Relaxed structures: R-3m Sb2Te2Se(0001) on F-43m CdSe(111)A

4 cells of Sb2Te2Se(0001) on 4 of CdSe(111)A, with [2-1-10] along [10-1]; the film is strained by +2.9% and +2.9% in the plane and −3.1% along its normal. The learned potential PET-MAD placed the film on the substrate, for up to three pairs of terminations. DFT then relaxed up to 6 Å on each side of the interface, with the rest of the substrate held and the rest of the film rigid, and the same atoms of each slab alone.

The interface (28 Cd, 24 Sb, 40 Se and 24 Te atoms), relaxed in r2SCAN+rVV10:
116
Lattice="8.6421 0 0 -4.3211 7.4843 0 0 0 67.2" pbc="T T F"
Cd 6.511 1.247 7.591
Se -2.156 6.238 8.404
Se -0.074 2.449 8.634
Se 4.425 2.437 8.615
Se 2.169 6.333 8.612
Cd 2.185 3.738 9.303
Cd -2.152 3.948 9.599
Cd -4.14 7.378 9.6
Cd -0.165 7.38 9.592
Se 2.161 3.742 12.018
Se -2.161 3.747 12.219
Se -4.319 7.482 12.218
Se -0.003 7.481 12.214
Cd 2.161 1.247 13.034
Cd 6.482 1.247 13.034
Cd 0 4.989 13.034
Cd 4.321 4.989 13.034
Se 2.161 1.247 15.68
Se 6.482 1.247 15.68
Se 0 4.989 15.68
Se 4.321 4.989 15.68
Cd 0 2.495 16.562
Cd 4.321 2.495 16.562
Cd -2.16 6.237 16.562
Cd 2.16 6.237 16.562
Se 0 2.495 19.208
Se 4.321 2.495 19.208
Se -2.16 6.237 19.208
Se 2.16 6.237 19.208
Cd 0 0 20.09
Cd 4.321 0 20.09
Cd -2.16 3.742 20.09
Cd 2.161 3.742 20.09
Se 0 0 22.737
Se 4.321 0 22.737
Se -2.16 3.742 22.737
Se 2.161 3.742 22.737
Cd 2.161 1.247 23.619
Cd 6.482 1.247 23.619
Cd 0 4.989 23.619
Cd 4.321 4.989 23.619
Se 2.166 1.235 26.253
Se 6.489 1.233 26.253
Se 0.002 4.978 26.294
Se 4.325 4.977 26.253
Cd 4.33 2.48 27.104
Cd 0.008 2.457 27.173
Cd -2.176 6.236 27.174
Cd 2.187 6.233 27.174
Se 0.016 2.213 29.817
Se 4.338 2.473 29.776
Se 2.397 6.342 29.819
Se -2.387 6.353 29.82
Cd -1.984 3.818 29.983
Cd 2.02 3.809 29.986
Cd 0.008 7.278 29.98
Te -4.271 7.416 33.05
Te -2.104 3.672 33.151
Te 2.214 3.671 33.152
Te 0.054 7.41 33.152
Sb 2.157 1.154 34.804
Sb 6.562 1.159 34.805
Sb 0.041 4.923 34.814
Sb 4.363 4.978 34.802
Se 0.049 2.416 36.53
Se -2.123 6.177 36.527
Se 2.22 6.176 36.53
Se 4.367 2.429 36.558
Sb -2.122 3.68 38.267
Sb 2.199 3.68 38.267
Sb -4.283 7.423 38.267
Sb 0.038 7.423 38.267
Te 2.199 1.186 39.95
Te 6.52 1.186 39.95
Te 0.038 4.928 39.95
Te 4.359 4.928 39.95
Te 0.038 2.434 42.957
Te 4.359 2.434 42.957
Te -2.123 6.177 42.957
Te 2.199 6.177 42.957
Sb -2.123 3.681 44.642
Sb 2.199 3.681 44.642
Sb -4.283 7.423 44.642
Sb 0.038 7.423 44.642
Se 2.199 1.187 46.363
Se 6.52 1.187 46.363
Se 0.038 4.929 46.363
Se 4.359 4.929 46.363
Sb 0.038 2.433 48.089
Sb 4.359 2.433 48.089
Sb -2.122 6.175 48.089
Sb 2.199 6.175 48.089
Te -2.122 3.681 49.771
Te 2.199 3.681 49.771
Te -4.283 7.423 49.771
Te 0.038 7.423 49.771
Te 2.198 1.187 52.778
Te 6.519 1.187 52.778
Te 0.038 4.929 52.778
Te 4.359 4.929 52.778
Sb 0.038 2.434 54.463
Sb 4.359 2.434 54.463
Sb -2.123 6.176 54.463
Sb 2.199 6.176 54.463
Se -2.121 3.689 56.196
Se 2.2 3.689 56.196
Se -4.282 7.431 56.196
Se 0.039 7.431 56.196
Sb 2.2 1.188 57.938
Sb 6.521 1.188 57.938
Sb 0.039 4.931 57.938
Sb 4.36 4.931 57.938
Te 0.042 2.437 59.606
Te 4.363 2.437 59.606
Te -2.119 6.179 59.606
Te 2.202 6.179 59.606

The strained slab of R-3m Sb2Te2Se(0001) alone (24 Sb, 12 Se and 24 Te atoms), relaxed in r2SCAN+rVV10:
60
Lattice="8.6421 0 0 -4.3211 7.4843 0 0 0 40.32" pbc="T T F"
Te -2.099 3.663 6.914
Te 2.222 3.663 6.914
Te -4.259 7.405 6.914
Te 0.062 7.405 6.914
Sb 2.201 1.181 8.595
Sb 6.522 1.181 8.595
Sb 0.041 4.923 8.595
Sb 4.362 4.923 8.595
Se 0.062 2.415 10.325
Se 4.383 2.415 10.325
Se -2.099 6.158 10.325
Se 2.223 6.158 10.325
Sb -2.113 3.669 12.062
Sb 2.209 3.669 12.062
Sb -4.273 7.411 12.062
Sb 0.048 7.411 12.062
Te 2.208 1.174 13.744
Te 6.529 1.174 13.744
Te 0.048 4.916 13.744
Te 4.369 4.916 13.744
Te 0.047 2.423 16.751
Te 4.369 2.423 16.751
Te -2.113 6.165 16.751
Te 2.208 6.165 16.751
Sb -2.113 3.67 18.436
Sb 2.208 3.67 18.436
Sb -4.273 7.412 18.436
Sb 0.048 7.412 18.436
Se 2.208 1.175 20.157
Se 6.53 1.175 20.157
Se 0.048 4.918 20.157
Se 4.369 4.918 20.157
Sb 0.048 2.421 21.883
Sb 4.369 2.421 21.883
Sb -2.113 6.163 21.883
Sb 2.208 6.163 21.883
Te -2.113 3.669 23.565
Te 2.208 3.669 23.565
Te -4.273 7.411 23.565
Te 0.048 7.411 23.565
Te 2.208 1.175 26.572
Te 6.529 1.175 26.572
Te 0.047 4.918 26.572
Te 4.368 4.918 26.572
Sb 0.048 2.422 28.257
Sb 4.369 2.422 28.257
Sb -2.113 6.164 28.257
Sb 2.208 6.164 28.257
Se -2.112 3.677 29.991
Se 2.209 3.677 29.991
Se -4.272 7.419 29.991
Se 0.049 7.419 29.991
Sb 2.209 1.177 31.733
Sb 6.53 1.177 31.733
Sb 0.049 4.919 31.733
Sb 4.37 4.919 31.733
Te 0.051 2.426 33.401
Te 4.372 2.426 33.401
Te -2.109 6.168 33.401
Te 2.212 6.168 33.401

The interface (28 Cd, 24 Sb, 40 Se and 24 Te atoms), relaxed in r2SCAN+rVV10:
116
Lattice="8.6421 0 0 -4.3211 7.4843 0 0 0 64.8" pbc="T T F"
Se 4.333 2.441 6.625
Se -2.095 6.274 6.629
Se 2.122 6.269 6.629
Cd 4.337 0.007 7.697
Cd 2.609 3.998 7.723
Cd 6.061 3.998 7.716
Cd 4.332 6.992 7.717
Se 0.007 0.017 10.308
Se -2.147 3.741 10.31
Se 2.156 3.742 10.312
Se 4.327 0.004 10.353
Cd 2.181 1.246 11.2
Cd 6.475 1.244 11.199
Cd 0.003 5.009 11.2
Cd 4.327 4.996 11.214
Se 2.161 1.247 13.85
Se 6.482 1.247 13.85
Se 0 4.989 13.85
Se 4.321 4.989 13.85
Cd 0 2.495 14.732
Cd 4.321 2.495 14.732
Cd -2.16 6.237 14.732
Cd 2.16 6.237 14.732
Se 0 2.495 17.378
Se 4.321 2.495 17.378
Se -2.16 6.237 17.378
Se 2.16 6.237 17.378
Cd 0 0 18.26
Cd 4.321 0 18.26
Cd -2.16 3.742 18.26
Cd 2.161 3.742 18.26
Se 0 0 20.906
Se 4.321 0 20.906
Se -2.16 3.742 20.906
Se 2.161 3.742 20.906
Cd 2.161 1.247 21.788
Cd 6.482 1.247 21.788
Cd 0 4.989 21.788
Cd 4.321 4.989 21.788
Se 2.161 1.247 24.434
Se 6.482 1.247 24.434
Se 0 4.989 24.434
Se 4.321 4.989 24.434
Cd -0.008 2.485 25.302
Cd 4.332 2.493 25.309
Cd -2.159 6.234 25.323
Cd 2.164 6.245 25.304
Se 0.042 2.45 27.94
Se 4.341 2.46 27.946
Se 2.166 6.394 27.943
Se -2.138 6.115 27.981
Cd 2.231 3.871 28.644
Cd 6.514 3.64 28.908
Cd -4.224 7.457 28.89
Cd -0.074 7.451 28.989
Te 2.335 1.449 31.049
Se 1.124 3.997 31.086
Te 6.456 2.877 31.699
Te 4.359 6.382 31.727
Te 0.21 6.695 31.792
Sb 4.049 2.182 33.161
Sb 2.499 4.77 33.184
Sb -1.857 5.296 33.437
Sb 0.076 1.276 33.538
Se 2.199 0.374 35.07
Se 0.065 4.062 35.086
Se 6.825 0.402 35.163
Se 4.692 4.188 35.359
Sb 2.4 2.873 36.911
Sb 6.721 2.873 36.911
Sb 0.239 6.615 36.911
Sb 4.561 6.615 36.911
Te 0.24 1.626 38.593
Te 4.561 1.626 38.593
Te -1.921 5.368 38.593
Te 2.4 5.368 38.593
Te 2.401 0.379 41.6
Te 6.722 0.379 41.6
Te 0.24 4.121 41.6
Te 4.562 4.121 41.6
Sb 2.4 2.874 43.285
Sb 6.721 2.874 43.285
Sb 0.24 6.616 43.285
Sb 4.561 6.616 43.285
Se 0.241 1.626 45.006
Se 4.562 1.626 45.006
Se -1.92 5.368 45.006
Se 2.401 5.368 45.006
Sb 2.4 0.378 46.732
Sb 6.721 0.378 46.732
Sb 0.239 4.12 46.732
Sb 4.561 4.12 46.732
Te 2.4 2.873 48.414
Te 6.721 2.873 48.414
Te 0.24 6.615 48.414
Te 4.561 6.615 48.414
Te 0.24 1.627 51.421
Te 4.561 1.627 51.421
Te -1.92 5.369 51.421
Te 2.401 5.369 51.421
Sb 2.4 0.379 53.106
Sb 6.721 0.379 53.106
Sb 0.24 4.121 53.106
Sb 4.561 4.121 53.106
Se 2.408 2.876 54.84
Se 6.729 2.876 54.84
Se 0.247 6.618 54.84
Se 4.568 6.618 54.84
Sb 0.242 1.626 56.582
Sb 4.563 1.626 56.582
Sb -1.918 5.368 56.582
Sb 2.403 5.368 56.582
Te 2.405 0.377 58.249
Te 6.726 0.377 58.249
Te 0.245 4.119 58.249
Te 4.566 4.119 58.249
